Relaxed structures from a DFT study of the Si adatom on Hf/Si-terminated CuAl2-type Hf2Si(101)

They can include metastable forms and reference structures, such as a clean host or a free molecule. Learned potentials proposed many of the starting structures, and made any amorphous part.

The clean face (10 Hf and 5 Si atoms), relaxed in r2SCAN with the first 6 atoms held:
15
Lattice="5.3088 0 0 1.2594 5.1573 0 0 0 24" pbc="T T F"
Hf 3.555 1.486 6.5
Si 0.901 0.708 6.879
Hf 6.084 3.471 7.258
Hf 3.546 4.09 8.53
Si 2.16 1.696 8.909
Hf 4.815 0.919 9.288
Hf 6.095 3.458 10.551
Si 3.437 2.707 10.943
Hf 2.068 0.3 11.311
Hf 4.85 0.966 12.622
Si 4.733 3.725 12.962
Hf 2.073 2.928 13.39
Hf 2.046 0.27 14.536
Si 5.956 4.7 15.068
Hf 4.538 2.301 15.237

A slab (40 Hf and 20 Si atoms), relaxed in r2SCAN with the first 24 atoms held:
60
Lattice="10.6177 0 0 2.5187 10.3146 0 0 0 24" pbc="T T F"
Hf 3.555 1.486 6.5
Hf 8.864 1.486 6.5
Hf 4.815 6.643 6.5
Hf 10.124 6.643 6.5
Si 0.901 0.708 6.879
Si 6.21 0.708 6.879
Si 2.161 5.865 6.879
Si 7.469 5.865 6.879
Hf 6.084 3.471 7.258
Hf 11.393 3.471 7.258
Hf 7.343 8.628 7.258
Hf 12.652 8.628 7.258
Hf 3.546 4.09 8.53
Hf 8.855 4.09 8.53
Hf 4.805 9.248 8.53
Hf 10.114 9.248 8.53
Si 2.16 1.696 8.909
Si 7.469 1.696 8.909
Si 3.42 6.854 8.909
Si 8.729 6.854 8.909
Hf 4.815 0.919 9.288
Hf 10.124 0.919 9.288
Hf 6.074 6.076 9.288
Hf 11.383 6.076 9.288
Hf 6.094 3.458 10.551
Hf 11.403 3.458 10.551
Hf 7.353 8.616 10.551
Hf 12.662 8.616 10.551
Si 3.436 2.707 10.943
Si 8.745 2.707 10.943
Si 4.695 7.864 10.943
Si 10.004 7.864 10.943
Hf 2.066 0.3 11.311
Hf 7.375 0.3 11.311
Hf 3.326 5.457 11.311
Hf 8.635 5.457 11.311
Hf 4.849 0.965 12.622
Hf 10.158 0.965 12.622
Hf 6.109 6.122 12.622
Hf 11.418 6.122 12.622
Si 4.73 3.723 12.96
Si 10.039 3.723 12.96
Si 5.99 8.881 12.96
Si 11.299 8.881 12.96
Hf 2.072 2.925 13.391
Hf 7.38 2.925 13.391
Hf 3.331 8.082 13.391
Hf 8.64 8.082 13.391
Hf 2.045 0.268 14.535
Hf 7.354 0.268 14.535
Hf 3.305 5.425 14.535
Hf 8.613 5.425 14.535
Si 5.954 4.699 15.067
Si 11.263 4.699 15.067
Si 7.213 9.856 15.067
Si 12.522 9.856 15.067
Hf 4.538 2.302 15.236
Hf 9.847 2.302 15.236
Hf 5.797 7.459 15.236
Hf 11.106 7.459 15.236

A slab (40 Hf and 21 Si atoms), relaxed in r2SCAN with the first 24 atoms held:
61
Lattice="10.6177 0 0 2.5187 10.3146 0 0 0 24" pbc="T T F"
Hf 3.555 1.486 6.5
Hf 8.864 1.486 6.5
Hf 4.815 6.643 6.5
Hf 10.124 6.643 6.5
Si 0.901 0.708 6.879
Si 6.21 0.708 6.879
Si 2.161 5.865 6.879
Si 7.469 5.865 6.879
Hf 6.084 3.471 7.258
Hf 11.393 3.471 7.258
Hf 7.343 8.628 7.258
Hf 12.652 8.628 7.258
Hf 3.546 4.09 8.53
Hf 8.855 4.09 8.53
Hf 4.805 9.248 8.53
Hf 10.114 9.248 8.53
Si 2.16 1.696 8.909
Si 7.469 1.696 8.909
Si 3.42 6.854 8.909
Si 8.729 6.854 8.909
Hf 4.815 0.919 9.288
Hf 10.124 0.919 9.288
Hf 6.074 6.076 9.288
Hf 11.383 6.076 9.288
Hf 11.399 3.464 10.524
Hf 6.104 3.46 10.555
Hf 7.349 8.62 10.567
Hf 12.669 8.617 10.564
Si 3.456 2.704 10.908
Si 8.745 2.707 10.944
Si 4.693 7.863 10.96
Si 10.005 7.861 10.953
Hf 2.068 0.301 11.309
Hf 7.373 0.302 11.318
Hf 3.329 5.458 11.316
Hf 8.636 5.458 11.327
Hf 4.841 0.966 12.628
Hf 10.144 0.956 12.596
Hf 6.115 6.128 12.642
Hf 11.426 6.106 12.633
Si 4.739 3.723 12.963
Si 10.033 3.701 12.963
Si 5.968 8.903 13
Si 11.3 8.879 12.963
Hf 2.045 2.951 13.217
Hf 7.387 2.919 13.39
Hf 3.323 8.059 13.412
Hf 8.637 8.083 13.409
Hf 7.353 0.258 14.546
Hf 8.617 5.415 14.545
Hf 2.031 0.362 14.605
Hf 3.304 5.358 14.612
Si 5.977 4.707 15.076
Si 11.26 4.727 15.11
Si 7.191 9.887 15.082
Si 12.55 9.869 15.052
Hf 11.172 7.484 15.248
Hf 4.552 2.344 15.294
Hf 9.938 2.278 15.277
Hf 5.803 7.457 15.264
Si 2.013 2.872 15.917

A slab (40 Hf and 21 Si atoms), relaxed in r2SCAN with the first 24 atoms held:
61
Lattice="10.6177 0 0 2.5187 10.3146 0 0 0 24" pbc="T T F"
Hf 3.555 1.486 6.5
Hf 8.864 1.486 6.5
Hf 4.815 6.643 6.5
Hf 10.124 6.643 6.5
Si 0.901 0.708 6.879
Si 6.21 0.708 6.879
Si 2.161 5.865 6.879
Si 7.469 5.865 6.879
Hf 6.084 3.471 7.258
Hf 11.393 3.471 7.258
Hf 7.343 8.628 7.258
Hf 12.652 8.628 7.258
Hf 3.546 4.09 8.53
Hf 8.855 4.09 8.53
Hf 4.805 9.248 8.53
Hf 10.114 9.248 8.53
Si 2.16 1.696 8.909
Si 7.469 1.696 8.909
Si 3.42 6.854 8.909
Si 8.729 6.854 8.909
Hf 4.815 0.919 9.288
Hf 10.124 0.919 9.288
Hf 6.074 6.076 9.288
Hf 11.383 6.076 9.288
Hf 6.092 3.46 10.551
Hf 11.412 3.458 10.55
Hf 7.344 8.618 10.566
Hf 12.663 8.617 10.555
Si 3.435 2.697 10.947
Si 8.747 2.704 10.927
Si 4.69 7.861 10.944
Si 10.001 7.867 10.942
Hf 2.07 0.292 11.324
Hf 7.361 0.302 11.319
Hf 3.322 5.456 11.292
Hf 8.639 5.461 11.305
Hf 10.157 0.962 12.615
Hf 6.115 6.126 12.611
Hf 11.415 6.128 12.614
Hf 4.835 0.955 12.662
Si 4.727 3.716 12.96
Si 10.048 3.725 12.95
Si 5.981 8.87 13.028
Si 11.291 8.886 12.958
Hf 7.404 2.902 13.349
Hf 2.057 2.901 13.37
Hf 3.308 8.086 13.371
Hf 8.646 8.099 13.388
Hf 7.339 0.265 14.544
Hf 8.659 5.454 14.495
Hf 2.026 0.274 14.559
Hf 3.307 5.404 14.589
Si 6.076 4.652 14.921
Si 11.256 4.678 15.035
Si 7.158 9.855 15.095
Si 12.514 9.855 15.061
Hf 9.847 2.299 15.233
Hf 11.122 7.454 15.232
Hf 4.505 2.429 15.321
Hf 5.697 7.346 15.342
Si 4.8 5.078 16.782
